BaCa2SeO6 (R-3)

BaCa2SeO6 was modelled from Ba3SeO6 (R-3; itself a constructed crystal) by replacing 66.7% of the Ba by Ca in an ordered pattern.

We optimised the atoms and lattice with plane-wave HSE06 in our DFT code, keeping the symmetry. For comparison we relaxed it with r2SCAN (our DFT code) and the machine-learned potential MACE-MPA-0+D3(BJ).

Computing times, on virtual CPUs of a shared AMD EPYC server
Method | k-points | One run
HSE06 (our DFT code) | 6×6×6 | 68 s on 4 CPUs
r2SCAN (our DFT code) | 6×6×6 | 49 s on 1 CPU
PBE0 (our DFT code) | 3×3×3 | 32 s on 1 CPU
HSE06+BSE (VASP) | 5×5×5 | not given
MACE-MPA-0+D3(BJ) | n/a | under 1 s on 1 CPU
One run is the wall time to compute the 10-atom cell from scratch, at fixed geometry with those k-points, plus any analysis of its bands, orbitals and charges, which differs between methods. Semilocal runs correct the energies, forces and stresses of PBE0 (our DFT code) for a coarse k-mesh, and a single run's time leaves them out. The time of a method with +BSE in its name includes its semilocal bands and screening, but not the run whose gap it borrows.

The crystal is trigonal (R-3). Its primitive cell in POSCAR format:
BaCa2SeO6
1.0
2.981 1.7211 4.5955
-2.981 1.7211 4.5955
0 -3.4422 4.5955
O Se Ba Ca
6 1 1 2
Direct
0.3342 0.5727 0.824
0.6657 0.4273 0.176
0.824 0.3342 0.5727
0.176 0.6657 0.4273
0.5727 0.824 0.3342
0.4273 0.176 0.6657
0.5 0.5 0.5
0 0 0
0.2805 0.2805 0.2805
0.7195 0.7195 0.7195

Property | Method and value
Band gap (eV) | HSE06 gives 4.63, r2SCAN gives 3.24
Formation energy (eV/atom) | HSE06 gives −2.048, r2SCAN gives −2.203, MACE-MPA-0+D3(BJ) gives −2.296
Volume per atom (Å³) | HSE06 gives 14.15, r2SCAN gives 14.23, MACE-MPA-0+D3(BJ) gives 14.44
Bulk modulus (GPa) | MACE-MPA-0+D3(BJ) gives 94

In HSE06 the gap is indirect. mTASK in the program VASP has no result, as it failed a test of convergence. Excitons were added by the Bethe-Salpeter equation (HSE06+BSE, in VASP), on r2SCAN bands moved rigidly to the gap of HSE06. In tests, such excitons' binding energies lay 10 to 90% above those of published calculations. The ions are held still. In a polar crystal their screening weakens the real binding, at times severalfold if it is well under 1 eV. The equation's k-mesh and limited bands can put its refractive index 5% off, or 10% near the absorption edge. HSE06's gap is often 1 to 3 eV too narrow in a wide-gap crystal, and about 1 eV in a thin film, which puts the excitons too low by as much, and an index up to 15% too high. In HSE06+BSE, the lowest direct exciton's binding energy is 1.78 eV, the lowest bright exciton's energy is 4.16 eV and the mean refractive index at 589 nm is 1.93. The binding energy counts from the smallest direct gap, and that exciton is dark or weak.

At 0 K, HSE06 finds no imaginary vibration at the zone centre, though MACE-MPA-0+D3(BJ) finds a vibration that is very soft or unstable. Its HSE06 energy of mixing from Ba3SeO6 and Ca3SeO6 in the R-3 structure is +92 meV/atom.